Relaxed surfaces of MgGeTeO6 (P312)

Miller indices refer to the conventional cell with roughly a = 5.0 Å, c = 4.5 Å. A slab's termination, or an adsorbate's site, needn't be the most stable one. Unless it was free, the lattice is the bulk crystal's, which may come from another functional.

A (0001) slab (6 Ge, 6 Mg, 36 O and 6 Te atoms), relaxed in r2SCAN:
54
Lattice="4.9688 0 0 0 8.6062 0 0 0 27.9725" pbc="T T F"
Mg 0.019 8.596 7.913
O 1.543 5.997 8.338
O 4.006 7.018 8.342
O 1.883 8.6 8.329
O 4.047 1.596 8.353
O 1.512 2.654 8.356
O 4.336 4.27 8.376
Ge 0.014 2.904 9.404
Te 0.011 5.698 9.4
Ge 2.464 7.137 9.442
Te 2.467 1.474 9.455
O 3.218 8.59 10.432
O 0.829 1.487 10.471
O 3.395 2.79 10.481
O 0.758 4.287 10.494
O 3.356 5.841 10.463
O 0.852 7.129 10.453
Mg 2.493 4.317 11.701
Mg 4.961 8.594 11.736
O 4.097 1.54 12.943
O 1.584 2.773 12.938
O 4.257 4.286 12.939
O 1.614 5.855 12.941
O 4.062 7.08 12.947
O 1.777 8.586 12.945
Te 2.484 1.434 13.989
Ge 0.002 2.868 13.977
Te 0.001 5.737 13.983
Ge 2.483 7.172 13.996
O 0.87 1.552 15.032
O 3.391 2.777 15.026
O 0.708 4.283 15.027
O 3.356 5.844 15.029
O 0.9 7.076 15.035
O 3.196 8.589 15.034
Mg 2.493 4.291 16.236
Mg 4.96 0.013 16.271
O 4.097 1.538 17.509
O 1.633 2.826 17.519
O 4.235 4.286 17.541
O 1.655 5.791 17.502
O 4.058 7.093 17.492
O 1.726 8.59 17.478
Ge 0.02 2.834 18.53
Te 0.018 5.778 18.517
Te 2.473 1.394 18.572
Ge 2.47 7.207 18.568
O 0.942 1.694 19.634
O 3.448 2.715 19.63
O 0.602 4.297 19.643
O 3.406 5.899 19.619
O 0.972 6.957 19.617
O 3.117 8.573 19.596
Mg 2.466 4.293 20.06

A (0001) slab (3 Ge, 3 Mg, 18 O and 3 Te atoms), relaxed in r2SCAN with the first 9 atoms held:
27
Lattice="4.9688 0 0 -2.4844 4.3031 0 0 0 26.7402" pbc="T T F"
Mg 0 0 11.711
O -0.87 1.544 12.943
O 1.582 2.777 12.943
O -0.712 4.284 12.943
Te 2.484 1.434 13.986
Ge 0 2.869 13.986
O 0.87 1.544 15.029
O -1.582 2.777 15.029
O 0.712 4.284 15.029
O -0.952 1.652 8.189
O 1.53 2.652 8.189
O -0.577 4.302 8.189
Mg 0 0 8.586
Ge 0 2.869 9.239
Te 2.484 1.434 9.403
O 0.633 1.405 10.24
O -1.584 3.052 10.24
O 0.951 4.148 10.24
Mg 0 0 16.425
O -0.872 1.531 17.496
O 1.595 2.782 17.496
O -0.723 4.293 17.496
Te 2.484 1.434 18.609
Ge 0 2.869 18.597
O 0.883 1.592 19.6
O -1.547 2.742 19.6
O 0.664 4.272 19.6
